Relaxed structures from a DFT study of Sn substituting for Al at the (101)[010] symmetric tilt grain boundary in θ-CuAl2

They can include metastable forms and reference structures, such as a clean host or a free molecule. Learned potentials proposed many of the starting structures, and made any amorphous part.

A periodic cell (Al63Cu32Sn), relaxed in r2SCAN:
96
Lattice="12.0028 0 0 0 12.0028 0 0 0 9.5995" pbc="T T T"
Al 8.047 0.959 0
Al 9.897 5.088 0
Al 2.055 6.983 -0.001
Al 5.051 8.053 0
Al 11.043 8.072 0
Cu 6.013 0 1.2
Cu 3.046 2.977 1.211
Cu 9.001 3.013 1.203
Cu 6.007 6.01 1.2
Cu 11.978 6.047 1.212
Cu 3.009 9.008 1.201
Cu 9.002 9.014 1.199
Cu 0.013 12.001 1.201
Al 3.962 0.94 2.404
Al 9.957 0.955 2.419
Al 6.955 2.046 2.397
Al 5.054 3.965 2.403
Al 2.075 5.076 2.445
Al 8.041 5.052 2.405
Al 3.972 6.971 2.397
Al 9.943 6.963 2.405
Al 0.963 8.055 2.404
Al 6.96 8.054 2.401
Al 5.053 9.96 2.403
Al 11.048 9.955 2.396
Al 2.05 11.042 2.405
Al 8.051 11.053 2.402
Al 0.962 2.01 2.454
Al 11.012 3.961 2.455
Cu 6.005 0.002 3.599
Cu 3.001 3 3.6
Cu 8.983 2.999 3.605
Cu -0.001 6.002 3.602
Cu 6.001 6.009 3.599
Cu 3.008 9.002 3.599
Cu 9.003 9.007 3.598
Cu 12.001 11.984 3.603
Al 2.06 0.935 4.799
Al 8.045 0.951 4.801
Al 5.044 2.044 4.799
Al 11.039 2.038 4.799
Al 0.943 3.944 4.798
Al 6.941 3.957 4.798
Al 3.962 5.048 4.797
Al 9.938 5.061 4.799
Al 2.047 6.962 4.799
Al 8.042 6.967 4.797
Al 11.045 8.046 4.799
Al 5.057 8.058 4.798
Al 0.957 9.941 4.797
Al 6.961 9.962 4.798
Al 3.967 11.044 4.798
Al 9.955 11.045 4.798
Cu 6.005 0.001 5.998
Cu 3 3.002 5.995
Cu 8.981 3 5.993
Cu 0.001 6 5.997
Cu 6.003 6.008 5.997
Cu 3.007 9.002 5.998
Cu 9.002 9.006 5.997
Cu -0.001 11.982 5.992
Al 0.961 2.01 7.141
Al 11.012 3.961 7.143
Al 3.962 0.94 7.191
Al 9.956 0.954 7.176
Al 6.954 2.047 7.201
Al 5.053 3.965 7.193
Al 2.077 5.077 7.155
Al 8.042 5.052 7.194
Al 3.971 6.971 7.2
Al 9.943 6.963 7.191
Al 0.964 8.055 7.193
Al 6.96 8.054 7.193
Al 5.053 9.96 7.194
Al 11.047 9.954 7.199
Al 2.05 11.042 7.193
Al 8.051 11.053 7.195
Cu 0.011 -0.001 8.394
Cu 6.012 0.001 8.397
Cu 3.047 2.975 8.385
Cu 9.001 3.013 8.395
Cu 6.006 6.011 8.395
Cu 11.978 6.048 8.387
Cu 3.01 9.007 8.396
Cu 9.003 9.013 8.397
Al 2.087 0.894 9.598
Al 10.932 1.931 9.598
Al 5.07 2.041 9.598
Sn 0.87 3.87 9.597
Al 6.959 3.966 9.598
Al 3.982 5.056 9.597
Al 8.024 6.991 9.598
Al 0.966 9.959 9.597
Al 6.959 9.96 9.597
Al 3.992 11.025 9.598
Al 9.962 11.05 9.597

A periodic cell (Al111Cu56Sn), relaxed in r2SCAN with the first 28 atoms held:
168
Lattice="9.0021 -3.8423 0 6.0014 7.6847 0 0 0 26.5595" pbc="T T T"
Cu 6.043 -1.487 0
Al 4.078 0.1 0
Al 10.079 0.101 0
Al 1.006 0.968 0
Al 7.007 0.969 0
Cu 3.042 2.355 0
Cu 9.043 2.356 0
Al 7.079 3.943 0
Al 13.08 3.943 0
Al 4.006 4.811 0
Al 10.007 4.811 0
Cu 6.042 6.198 0
Al 8.067 -1.391 1.569
Al 5.066 2.451 1.569
Al 11.068 2.452 1.569
Al 8.067 6.294 1.569
Cu 8.968 -3.787 1.955
Cu 5.968 0.055 1.955
Cu 11.969 0.055 1.955
Cu 8.968 3.897 1.955
Cu 8.968 -3.787 24.604
Cu 5.968 0.055 24.604
Cu 11.969 0.055 24.604
Cu 8.968 3.897 24.604
Al 8.067 -1.391 24.991
Al 5.066 2.451 24.991
Al 11.068 2.452 24.991
Al 8.067 6.294 24.991
Al 2.1 1.589 2.365
Al 8.102 1.589 2.365
Al 5.1 5.432 2.365
Al 11.102 5.432 2.365
Al 3.967 0.081 3.5
Al 9.969 0.082 3.501
Al 6.968 3.923 3.501
Al 12.968 3.925 3.502
Cu 9.002 -2.252 3.809
Cu 6.002 1.59 3.808
Cu 12.003 1.59 3.81
Cu 9.002 5.431 3.808
Al 6.958 -0.757 4.173
Al 3.959 3.086 4.171
Al 9.96 3.086 4.171
Al 6.959 6.928 4.17
Al 2.048 1.59 5.357
Al 8.051 1.591 5.359
Al 5.047 5.434 5.36
Al 11.049 5.431 5.363
Cu 3.004 -0.76 5.69
Cu 9.005 -0.757 5.693
Cu 6.006 3.084 5.693
Cu 12.004 3.086 5.694
Al 8.051 -3.099 6.034
Al 5.054 0.74 6.029
Al 11.054 0.743 6.035
Al 8.055 4.585 6.034
Al 6.962 -0.754 7.229
Al 3.964 3.09 7.22
Al 9.962 3.092 7.23
Al 6.963 6.934 7.223
Cu 3.011 0.746 7.558
Cu 9.012 0.751 7.566
Cu 6.011 4.595 7.562
Cu 12.011 4.588 7.572
Al 3.962 -1.603 7.904
Al 9.97 -1.6 7.896
Al 6.968 2.246 7.9
Al 12.966 2.241 7.9
Al 8.059 -3.084 9.09
Al 5.062 0.742 9.072
Al 11.059 0.742 9.085
Al 8.05 4.593 9.095
Cu 3.02 2.244 9.44
Cu 6.005 6.095 9.448
Cu 6.011 -1.605 9.463
Cu 9.011 2.25 9.458
Al 5.045 3.754 9.749
Al 2.044 -0.086 9.753
Al 8.052 -0.095 9.753
Al 11.04 3.748 9.768
Al 3.905 -1.598 10.899
Al 9.935 -1.597 10.891
Al 6.91 2.247 10.878
Al 12.92 2.233 10.901
Cu 6.029 -0.064 11.312
Cu 3.05 3.768 11.322
Cu 9.026 3.784 11.337
Cu 6.034 7.631 11.313
Al 10.026 1.463 11.65
Al 6.889 -2.518 11.699
Al 3.954 1.37 11.652
Al 6.945 5.284 11.673
Cu 8.99 -2.412 13.285
Al 11.126 -1.103 13.284
Al 4.961 -0.95 13.284
Al 1.935 -0.11 13.304
Sn 8.051 -0.028 13.291
Cu 5.909 1.499 13.285
Cu 11.958 1.469 13.284
Al 13.983 2.891 13.284
Al 7.769 3.11 13.283
Al 10.89 3.727 13.291
Al 4.925 3.764 13.3
Cu 8.958 5.35 13.285
Al 6.888 -2.522 14.87
Al 3.95 1.363 14.917
Al 10.024 1.455 14.921
Al 6.939 5.274 14.897
Cu 9.025 3.783 15.234
Cu 6.028 -0.062 15.259
Cu 3.047 3.768 15.25
Cu 6.031 7.631 15.259
Al 3.906 -1.595 15.666
Al 9.937 -1.595 15.676
Al 12.921 2.234 15.663
Al 6.91 2.251 15.688
Al 2.045 -0.086 16.809
Al 8.054 -0.094 16.811
Al 11.042 3.747 16.796
Al 5.045 3.754 16.814
Cu 6.013 -1.604 17.104
Cu 3.021 2.245 17.128
Cu 9.011 2.251 17.11
Cu 6.006 6.096 17.121
Al 8.057 -3.084 17.479
Al 5.06 0.745 17.495
Al 11.057 0.743 17.484
Al 8.049 4.594 17.474
Al 3.966 -1.6 18.662
Al 9.973 -1.598 18.671
Al 6.971 2.249 18.666
Al 12.968 2.243 18.667
Cu 3.01 0.744 19.006
Cu 9.011 0.75 18.998
Cu 6.01 4.594 19.002
Cu 12.011 4.587 18.992
Al 6.965 -0.754 19.338
Al 3.967 3.089 19.346
Al 9.966 3.09 19.336
Al 6.966 6.934 19.344
Al 8.048 -3.099 20.53
Al 5.052 0.739 20.534
Al 11.051 0.743 20.528
Al 8.052 4.584 20.528
Cu 3.005 -0.76 20.875
Cu 9.007 -0.757 20.873
Cu 6.007 3.084 20.872
Cu 12.005 3.086 20.871
Al 2.046 1.588 21.206
Al 8.048 1.589 21.203
Al 5.044 5.43 21.203
Al 11.048 5.429 21.2
Al 6.961 -0.758 22.388
Al 3.962 3.085 22.391
Al 9.963 3.085 22.39
Al 6.961 6.928 22.39
Cu 9.002 -2.253 22.754
Cu 6.002 1.589 22.755
Cu 12.002 1.589 22.752
Cu 9.001 5.43 22.754
Al 3.967 0.08 23.064
Al 9.968 0.081 23.064
Al 6.965 3.923 23.064
Al 12.967 3.924 23.063
Al 2.101 1.586 24.197
Al 8.102 1.586 24.198
Al 5.1 5.429 24.197
Al 11.102 5.428 24.198

A periodic cell (Al111Cu56Sn), relaxed in r2SCAN with the first 28 atoms held:
168
Lattice="9.0021 -3.8423 0 6.0014 7.6847 0 0 0 26.5595" pbc="T T T"
Cu 6.043 -1.487 0
Al 4.078 0.1 0
Al 10.079 0.101 0
Al 1.006 0.968 0
Al 7.007 0.969 0
Cu 3.042 2.355 0
Cu 9.043 2.356 0
Al 7.079 3.943 0
Al 13.08 3.943 0
Al 4.006 4.811 0
Al 10.007 4.811 0
Cu 6.042 6.198 0
Al 8.067 -1.391 1.569
Al 5.066 2.451 1.569
Al 11.068 2.452 1.569
Al 8.067 6.294 1.569
Cu 8.968 -3.787 1.955
Cu 5.968 0.055 1.955
Cu 11.969 0.055 1.955
Cu 8.968 3.897 1.955
Cu 8.968 -3.787 24.604
Cu 5.968 0.055 24.604
Cu 11.969 0.055 24.604
Cu 8.968 3.897 24.604
Al 8.067 -1.391 24.991
Al 5.066 2.451 24.991
Al 11.068 2.452 24.991
Al 8.067 6.294 24.991
Al 2.1 1.589 2.365
Al 8.101 1.589 2.365
Al 5.1 5.432 2.364
Al 11.102 5.432 2.364
Al 3.967 0.082 3.501
Al 9.969 0.082 3.503
Al 6.968 3.925 3.501
Al 12.969 3.926 3.5
Cu 9.002 -2.252 3.809
Cu 6.002 1.591 3.808
Cu 12.003 1.591 3.808
Cu 9.003 5.433 3.808
Al 6.962 -0.755 4.171
Al 3.958 3.086 4.171
Al 9.96 3.087 4.172
Al 6.96 6.929 4.17
Al 2.047 1.59 5.36
Al 8.05 1.591 5.362
Al 5.051 5.434 5.356
Al 11.05 5.435 5.36
Cu 3.002 -0.758 5.693
Cu 9.009 -0.756 5.696
Cu 6.005 3.086 5.691
Cu 12.007 3.087 5.69
Al 8.056 -3.099 6.032
Al 5.049 0.744 6.03
Al 11.057 0.744 6.033
Al 8.057 4.583 6.035
Al 6.955 -0.752 7.211
Al 3.961 3.09 7.222
Al 9.97 3.096 7.224
Al 6.965 6.935 7.227
Cu 3.01 0.749 7.566
Cu 9.016 0.752 7.571
Cu 6.014 4.595 7.561
Cu 12.017 4.595 7.564
Al 3.967 -1.601 7.901
Al 9.963 -1.6 7.909
Al 6.956 2.241 7.899
Al 12.983 2.256 7.89
Al 8.054 -3.096 9.096
Al 5.054 0.739 9.084
Al 11.091 0.749 9.064
Al 8.054 4.602 9.093
Cu 9 2.271 9.437
Cu 6.01 -1.6 9.46
Cu 3.008 2.246 9.455
Cu 6.017 6.095 9.453
Al 8.028 -0.112 9.718
Al 5.035 3.767 9.735
Al 2.058 -0.1 9.759
Al 11.053 3.762 9.755
Al 3.926 -1.592 10.915
Al 9.927 -1.638 10.898
Al 6.864 2.253 10.875
Al 12.931 2.251 10.902
Cu 6.068 -0.07 11.329
Cu 3.105 3.756 11.344
Cu 9.023 3.81 11.328
Cu 6.047 7.62 11.33
Al 6.965 -2.443 11.714
Al 3.969 1.343 11.668
Al 6.951 5.284 11.688
Sn 9.806 1.282 11.818
Cu 8.989 -2.351 13.289
Al 5.036 -0.991 13.292
Al 1.926 -0.127 13.322
Cu 5.959 1.455 13.287
Cu 12.002 1.471 13.321
Al 2.157 2.682 13.294
Al 13.965 2.931 13.291
Al 7.751 3.109 13.285
Al 4.937 3.731 13.348
Cu 8.992 5.339 13.289
Al 10.962 3.758 13.435
Al 7.893 -0.142 13.476
Al 6.952 -2.469 14.894
Al 3.97 1.356 14.921
Al 9.963 1.383 14.941
Al 6.953 5.277 14.894
Cu 9.026 3.768 15.239
Cu 6.026 -0.071 15.276
Cu 3.044 3.761 15.257
Cu 6.041 7.631 15.258
Al 9.91 -1.573 15.647
Al 3.904 -1.596 15.664
Al 6.934 2.223 15.664
Al 12.92 2.235 15.668
Al 2.038 -0.083 16.804
Al 8.044 -0.095 16.808
Al 5.057 3.734 16.798
Al 11.044 3.747 16.792
Cu 6.005 -1.605 17.122
Cu 3.009 2.242 17.125
Cu 9.012 2.253 17.125
Cu 6.007 6.086 17.114
Al 8.054 -3.094 17.48
Al 5.054 0.745 17.501
Al 11.059 0.741 17.49
Al 8.049 4.59 17.473
Al 3.961 -1.603 18.668
Al 9.967 -1.601 18.667
Al 6.967 2.245 18.667
Al 12.97 2.242 18.666
Cu 3.003 0.742 19.003
Cu 9.006 0.745 19
Cu 6.006 4.587 18.996
Cu 12.008 4.583 18.997
Al 6.96 -0.757 19.345
Al 3.965 3.086 19.34
Al 9.963 3.089 19.342
Al 6.963 6.927 19.339
Al 8.05 -3.105 20.528
Al 5.046 0.74 20.533
Al 11.05 0.739 20.528
Al 8.047 4.584 20.529
Cu 3.001 -0.76 20.874
Cu 9.004 -0.761 20.872
Cu 6.005 3.084 20.872
Cu 12.005 3.083 20.871
Al 2.044 1.587 21.205
Al 8.046 1.587 21.205
Al 5.044 5.428 21.201
Al 11.046 5.428 21.202
Al 6.96 -0.759 22.389
Al 3.959 3.083 22.389
Al 9.962 3.084 22.391
Al 6.959 6.925 22.39
Cu 9 -2.255 22.753
Cu 6 1.588 22.754
Cu 12.001 1.587 22.752
Cu 9 5.429 22.754
Al 3.964 0.079 23.066
Al 9.965 0.079 23.064
Al 6.964 3.923 23.065
Al 12.967 3.921 23.064
Al 2.099 1.586 24.197
Al 8.101 1.586 24.197
Al 5.099 5.428 24.198
Al 11.102 5.429 24.198

A periodic cell (Al111Cu56Sn), relaxed in r2SCAN with the first 28 atoms held:
168
Lattice="9.0021 -3.8423 0 6.0014 7.6847 0 0 0 26.5595" pbc="T T T"
Cu 6.043 -1.487 0
Al 4.078 0.1 0
Al 10.079 0.101 0
Al 1.006 0.968 0
Al 7.007 0.969 0
Cu 3.042 2.355 0
Cu 9.043 2.356 0
Al 7.079 3.943 0
Al 13.08 3.943 0
Al 4.006 4.811 0
Al 10.007 4.811 0
Cu 6.042 6.198 0
Al 8.067 -1.391 1.569
Al 5.066 2.451 1.569
Al 11.068 2.452 1.569
Al 8.067 6.294 1.569
Cu 8.968 -3.787 1.955
Cu 5.968 0.055 1.955
Cu 11.969 0.055 1.955
Cu 8.968 3.897 1.955
Cu 8.968 -3.787 24.604
Cu 5.968 0.055 24.604
Cu 11.969 0.055 24.604
Cu 8.968 3.897 24.604
Al 8.067 -1.391 24.991
Al 5.066 2.451 24.991
Al 11.068 2.452 24.991
Al 8.067 6.294 24.991
Al 2.1 1.589 2.364
Al 8.104 1.586 2.366
Al 5.102 5.43 2.364
Al 11.105 5.429 2.365
Al 3.965 0.08 3.499
Al 9.968 0.08 3.507
Al 6.969 3.922 3.501
Al 12.971 3.922 3.506
Cu 9.004 -2.254 3.812
Cu 6.004 1.587 3.809
Cu 12.004 1.59 3.808
Cu 9.006 5.428 3.809
Al 6.962 -0.759 4.171
Al 3.963 3.086 4.168
Al 9.96 3.081 4.176
Al 6.962 6.925 4.17
Al 2.056 1.584 5.352
Al 8.047 1.585 5.369
Al 5.053 5.431 5.357
Al 11.054 5.428 5.362
Cu 3.008 -0.766 5.694
Cu 9.005 -0.763 5.703
Cu 6.005 3.082 5.691
Cu 12.008 3.083 5.697
Al 8.058 -3.104 6.044
Al 5.052 0.741 6.031
Al 11.063 0.736 6.035
Al 8.057 4.577 6.034
Al 6.947 -0.756 7.22
Al 3.967 3.08 7.227
Al 9.971 3.094 7.232
Al 6.964 6.921 7.224
Cu 3.017 0.737 7.566
Cu 9.03 0.757 7.568
Cu 6.016 4.587 7.565
Cu 12.017 4.588 7.58
Al 3.967 -1.607 7.906
Al 9.993 -1.636 7.874
Al 12.989 2.241 7.888
Al 6.955 2.251 7.903
Al 8.059 -3.155 9.088
Al 5.029 0.75 9.108
Al 11.119 0.769 9.077
Al 8.057 4.594 9.104
Cu 5.98 -1.625 9.485
Cu 3.005 2.245 9.459
Cu 9.027 2.287 9.457
Cu 6.021 6.063 9.467
Al 2.048 -0.119 9.749
Al 11.057 3.743 9.785
Al 5.027 3.755 9.754
Sn 8.153 -0.157 9.918
Al 3.898 -1.599 10.934
Al 12.934 2.239 10.925
Al 6.865 2.295 10.945
Al 10.053 -1.727 10.998
Cu 3.048 3.781 11.342
Cu 9.034 3.79 11.343
Cu 6.028 7.599 11.331
Cu 5.978 -0.067 11.359
Al 3.928 1.395 11.741
Al 10.085 1.527 11.723
Al 6.944 5.216 11.725
Al 6.876 -2.533 11.772
Cu 8.954 -2.364 13.29
Al 4.979 -0.972 13.315
Al 10.934 -0.876 13.315
Al 1.932 -0.098 13.311
Cu 5.974 1.476 13.301
Cu 12.003 1.495 13.324
Al 8.036 2.83 13.296
Al 14.05 2.836 13.305
Al 4.936 3.728 13.312
Cu 8.955 5.32 13.303
Al 10.929 3.748 13.393
Al 7.94 -0.105 13.467
Al 6.939 -2.471 14.887
Al 3.925 1.386 14.861
Al 9.958 1.398 14.892
Al 6.94 5.213 14.877
Cu 6.021 -0.061 15.272
Cu 3.045 3.784 15.265
Cu 9.032 3.782 15.263
Cu 6.048 7.628 15.258
Al 3.903 -1.596 15.676
Al 9.916 -1.599 15.675
Al 6.905 2.253 15.663
Al 12.918 2.259 15.67
Al 2.044 -0.086 16.805
Al 8.041 -0.089 16.794
Al 5.045 3.758 16.804
Al 11.04 3.755 16.803
Cu 6.006 -1.596 17.121
Cu 3.011 2.249 17.114
Cu 9.006 2.246 17.117
Cu 6.012 6.09 17.113
Al 8.048 -3.092 17.477
Al 5.046 0.753 17.479
Al 11.05 0.752 17.481
Al 8.049 4.593 17.481
Al 3.963 -1.596 18.667
Al 9.965 -1.597 18.664
Al 6.964 2.248 18.667
Al 12.968 2.248 18.664
Cu 9.004 0.747 18.994
Cu 3.005 0.752 18.997
Cu 6.005 4.593 18.997
Cu 12.005 4.59 18.998
Al 6.961 -0.752 19.339
Al 3.962 3.093 19.338
Al 9.96 3.09 19.34
Al 6.962 6.935 19.338
Al 8.046 -3.099 20.528
Al 5.046 0.746 20.527
Al 11.046 0.743 20.528
Al 8.046 4.588 20.529
Cu 3.002 -0.754 20.87
Cu 9.002 -0.756 20.869
Cu 6.002 3.088 20.871
Cu 12.003 3.085 20.87
Al 2.042 1.59 21.202
Al 8.044 1.59 21.201
Al 5.043 5.433 21.203
Al 11.044 5.431 21.202
Al 6.959 -0.756 22.388
Al 3.958 3.086 22.388
Al 9.959 3.086 22.388
Al 6.959 6.929 22.389
Cu 8.999 -2.252 22.752
Cu 5.998 1.59 22.752
Cu 12 1.59 22.753
Cu 8.999 5.433 22.752
Al 3.963 0.082 23.064
Al 9.965 0.082 23.063
Al 6.965 3.924 23.064
Al 12.966 3.924 23.064
Al 2.098 1.587 24.197
Al 8.1 1.587 24.196
Al 5.099 5.429 24.197
Al 11.1 5.43 24.197

A periodic cell (Al111Cu56Sn), relaxed in r2SCAN with the first 28 atoms held:
168
Lattice="9.0021 -3.8423 0 6.0014 7.6847 0 0 0 26.5595" pbc="T T T"
Cu 6.043 -1.487 0
Al 4.078 0.1 0
Al 10.079 0.101 0
Al 1.006 0.968 0
Al 7.007 0.969 0
Cu 3.042 2.355 0
Cu 9.043 2.356 0
Al 7.079 3.943 0
Al 13.08 3.943 0
Al 4.006 4.811 0
Al 10.007 4.811 0
Cu 6.042 6.198 0
Al 8.067 -1.391 1.569
Al 5.066 2.451 1.569
Al 11.068 2.452 1.569
Al 8.067 6.294 1.569
Cu 8.968 -3.787 1.955
Cu 5.968 0.055 1.955
Cu 11.969 0.055 1.955
Cu 8.968 3.897 1.955
Cu 8.968 -3.787 24.604
Cu 5.968 0.055 24.604
Cu 11.969 0.055 24.604
Cu 8.968 3.897 24.604
Al 8.067 -1.391 24.991
Al 5.066 2.451 24.991
Al 11.068 2.452 24.991
Al 8.067 6.294 24.991
Al 2.101 1.588 2.364
Al 8.099 1.59 2.364
Al 5.101 5.431 2.365
Al 11.1 5.432 2.365
Al 3.967 0.081 3.505
Al 9.967 0.083 3.495
Al 6.968 3.923 3.505
Al 12.968 3.925 3.499
Cu 9.002 -2.253 3.805
Cu 6 1.589 3.81
Cu 12.002 1.59 3.807
Cu 9 5.433 3.81
Al 6.956 -0.757 4.169
Al 3.962 3.088 4.17
Al 9.958 3.086 4.17
Al 6.958 6.927 4.171
Al 2.054 1.589 5.348
Al 8.047 1.591 5.364
Al 5.049 5.43 5.359
Al 11.044 5.434 5.36
Cu 2.999 -0.757 5.698
Cu 9.001 -0.753 5.682
Cu 6.005 3.081 5.699
Cu 12.001 3.086 5.689
Al 8.047 -3.104 6.027
Al 5.051 0.74 6.038
Al 11.055 0.743 6.027
Al 8.052 4.585 6.035
Al 6.955 -0.766 7.211
Al 3.962 3.095 7.225
Al 9.957 3.093 7.229
Al 6.961 6.937 7.232
Cu 3.012 0.751 7.575
Cu 9.023 0.752 7.568
Cu 6.018 4.59 7.572
Cu 11.995 4.591 7.567
Al 9.97 -1.608 7.848
Al 3.965 -1.597 7.909
Al 6.963 2.245 7.912
Al 12.985 2.246 7.881
Al 8.027 -3.135 9.053
Al 5.053 0.74 9.11
Al 11.098 0.79 9.065
Al 8.058 4.591 9.106
Cu 6.011 -1.612 9.481
Cu 3.036 2.261 9.457
Cu 9.023 2.255 9.475
Cu 6.021 6.088 9.464
Al 7.904 0.027 9.673
Al 2.067 -0.116 9.76
Al 5.065 3.757 9.767
Al 11.044 3.756 9.771
Al 3.921 -1.585 10.941
Sn 9.786 -1.48 10.904
Al 6.912 2.266 10.948
Al 12.931 2.261 10.915
Cu 9.039 3.807 11.34
Cu 6.026 7.587 11.346
Cu 6.07 -0.079 11.359
Cu 3.108 3.799 11.351
Al 4.017 1.401 11.714
Al 10.098 1.549 11.702
Al 6.966 5.235 11.727
Al 6.86 -2.53 11.767
Cu 8.968 -2.374 13.341
Al 11.119 -1.054 13.32
Al 5.003 -0.959 13.315
Cu 6.006 1.472 13.31
Cu 12.002 1.468 13.324
Al 8.068 2.824 13.303
Al 14.043 2.837 13.313
Cu 8.982 5.316 13.313
Al 1.954 -0.124 13.397
Al 4.971 3.727 13.356
Al 10.951 3.734 13.417
Al 7.941 -0.114 13.492
Al 6.943 -2.476 14.901
Al 3.982 1.383 14.91
Al 9.962 1.365 14.881
Al 6.956 5.208 14.888
Cu 6.034 -0.066 15.287
Cu 3.055 3.779 15.278
Cu 9.049 3.778 15.271
Cu 6.049 7.614 15.279
Al 3.915 -1.595 15.677
Al 9.92 -1.589 15.669
Al 12.923 2.249 15.675
Al 6.922 2.251 15.668
Al 2.051 -0.088 16.808
Al 8.05 -0.09 16.805
Al 11.052 3.75 16.809
Al 5.056 3.75 16.811
Cu 6.014 -1.601 17.132
Cu 3.013 2.246 17.128
Cu 9.018 2.242 17.12
Cu 6.019 6.083 17.126
Al 8.057 -3.095 17.488
Al 5.057 0.749 17.499
Al 11.057 0.749 17.486
Al 8.059 4.589 17.486
Al 3.968 -1.6 18.673
Al 9.972 -1.598 18.671
Al 6.974 2.246 18.67
Al 12.974 2.243 18.671
Cu 3.01 0.747 19.004
Cu 9.011 0.746 19
Cu 6.011 4.589 19.005
Cu 12.012 4.586 19.005
Al 6.968 -0.754 19.347
Al 3.967 3.089 19.348
Al 9.967 3.088 19.345
Al 6.969 6.931 19.345
Al 8.054 -3.102 20.532
Al 5.051 0.742 20.533
Al 11.052 0.742 20.532
Al 8.053 4.584 20.533
Cu 3.007 -0.758 20.875
Cu 9.008 -0.758 20.873
Cu 6.008 3.085 20.875
Cu 12.009 3.084 20.875
Al 2.047 1.588 21.207
Al 8.049 1.587 21.206
Al 5.048 5.429 21.208
Al 11.049 5.429 21.208
Al 6.962 -0.757 22.39
Al 3.962 3.085 22.391
Al 9.963 3.085 22.391
Al 6.962 6.928 22.39
Cu 9.002 -2.253 22.755
Cu 6.001 1.589 22.755
Cu 12.002 1.589 22.755
Cu 9.002 5.431 22.755
Al 3.964 0.082 23.068
Al 9.967 0.081 23.066
Al 6.966 3.924 23.067
Al 12.967 3.924 23.068
Al 2.099 1.587 24.199
Al 8.101 1.587 24.198
Al 5.1 5.429 24.199
Al 11.101 5.43 24.199
